Relaxed surfaces of Fe2SbSn3 (Fmm2)

Miller indices refer to the conventional cell with roughly a = 5.3 Å, b = 9.2 Å, c = 9.2 Å. A slab's termination, or an adsorbate's site, needn't be the most stable one. Unless it was free, the lattice is the bulk crystal's, which may come from another functional.

A (010) slab (12 Fe, 6 Sb and 18 Sn atoms, net moment 30 μB), relaxed in r2SCAN:
36
Lattice="5.3392 0 0 0 9.5223 0 0 0 28.3099" pbc="T T F"
Sn 0 0.823 7.284
Sb 0 4.024 7.33
Sn 0 7.181 8.342
Sn 2.67 2.376 8.51
Fe 1.31 4.711 9.548
Fe 4.029 4.711 9.548
Fe 1.304 0.034 9.584
Fe 4.035 0.034 9.584
Sn 2.67 7.131 9.842
Sn 0 2.361 10.283
Sn 0 5.647 11.839
Sn 2.67 0.865 11.879
Sb 2.67 3.877 11.864
Sb 0 8.631 11.882
Sn 2.67 7.129 13.244
Sn 0 2.361 13.34
Fe 1.332 4.76 14.141
Fe 4.007 4.76 14.141
Fe 1.332 9.521 14.169
Fe 4.007 9.521 14.169
Sn 0 7.122 14.969
Sn 2.67 2.368 15.066
Sb 0 3.869 16.428
Sn 2.67 5.626 16.431
Sb 2.67 8.638 16.446
Sn 0 0.886 16.471
Sn 0 7.122 18.027
Sn 2.67 2.37 18.468
Fe 1.304 4.795 18.725
Fe 4.035 4.795 18.725
Fe 1.31 9.472 18.761
Fe 4.029 9.472 18.761
Sn 2.67 7.137 19.8
Sn 0 2.42 19.968
Sn 0 5.584 21.026
Sb 0 8.785 20.98

A (010) slab (6 Fe, 3 Sb and 9 Sn atoms, net moment 14.8 μB), relaxed in r2SCAN with the first 6 atoms held:
18
Lattice="5.3392 0 0 2.6696 4.7611 0 0 0 26.8041" pbc="T T F"
Sn 2.67 2.376 11.817
Fe 1.335 0.01 12.649
Fe 4.004 0.01 12.649
Sn 5.339 2.376 13.482
Sn 2.67 0.845 14.987
Sb 2.67 3.907 14.987
Sn 5.339 2.359 6.893
Fe 1.336 0.006 8.093
Fe 4.003 0.006 8.093
Sn 2.67 2.391 8.23
Sn 5.339 0.888 10.329
Sb 5.339 3.866 10.329
Sn 5.339 2.37 16.555
Fe 1.334 0.012 17.322
Fe 4.005 0.012 17.322
Sn 2.67 2.428 18.202
Sb 5.339 4.002 19.63
Sn 5.339 0.879 19.689

A (001) slab (6 Fe, 3 Sb and 9 Sn atoms, net moment 14.4 μB), relaxed in r2SCAN with the first 6 atoms held:
18
Lattice="5.3392 0 0 2.6696 4.6766 0 0 0 27.0323" pbc="T T F"
Sn 5.339 1.506 11.901
Sn 2.67 3.171 11.901
Sn 2.67 0 13.432
Fe 1.335 2.338 14.267
Fe 4.004 2.338 14.267
Sb 0 0 15.131
Sn 2.67 1.547 7.12
Sn 5.339 3.13 7.12
Sn 0 0 8.635
Fe 1.335 2.338 9.503
Fe 4.004 2.338 9.503
Sb 2.67 0 10.288
Sn 2.67 1.485 16.622
Sn 5.339 3.191 16.622
Sn 0 0 18.659
Fe 1.335 2.338 18.902
Fe 4.004 2.338 18.902
Sb 2.67 0 20.119

A (111) slab (6 Fe, 3 Sb and 9 Sn atoms, net moment 14.6 μB), relaxed in r2SCAN with the first 6 atoms held:
18
Lattice="5.3849 0 0 1.3234 5.2956 0 0 0 25.4443" pbc="T T F"
Sn 1.308 1.818 11.309
Fe 2.692 4.272 11.674
Sb 5.385 5.049 12.052
Sn 4.061 2.506 13.392
Fe 1.369 3.257 13.758
Sn 1.43 0.441 14.135
Sn 4.306 3.864 7.23
Sb 1.423 1.567 7.658
Fe 4.018 1.024 7.784
Sn 1.424 4.444 9.078
Fe 2.714 0.022 9.665
Sn 4.108 2.503 10.03
Sn 5.351 5.053 15.425
Fe 5.411 2.22 15.763
Sb 2.613 3.042 16.446
Fe 4.144 1.211 17.677
Sn 1.342 0.581 17.813
Sn 5.269 3.706 18.206

A (101) slab (10 Fe, 5 Sb and 15 Sn atoms, net moment 23.9 μB), relaxed in r2SCAN with the first 8 atoms held:
30
Lattice="5.4585 0 0 0 9.3533 0 0 0 25.0914" pbc="T T F"
Sn 3.416 4.677 10.966
Sb 4.898 0 11.797
Fe 3.492 2.338 12.539
Sn 0.775 3.171 12.546
Sn 0.775 6.182 12.546
Fe 3.492 7.015 12.539
Sn 2.11 0 13.294
Sb 3.593 4.677 14.126
Sb 1.831 0 7.021
Sn 3.446 3.097 7.863
Sn 3.446 6.256 7.863
Fe 0.651 2.244 8.133
Fe 0.651 7.109 8.133
Sn 4.591 0 8.461
Sb 0.773 4.677 9.271
Sn 2.127 1.483 10.259
Fe 4.789 2.301 10.277
Fe 4.789 7.052 10.277
Sn 2.127 7.87 10.259
Fe 2.184 2.336 14.783
Fe 2.184 7.017 14.783
Sn 4.868 1.49 14.85
Sn 4.868 7.864 14.85
Sn 0.794 4.677 15.789
Sb 2.312 0 16.62
Fe 0.908 2.277 16.94
Fe 0.908 7.076 16.94
Sn 3.573 3.101 17.236
Sn 3.573 6.252 17.236
Sn 5.069 0 17.995
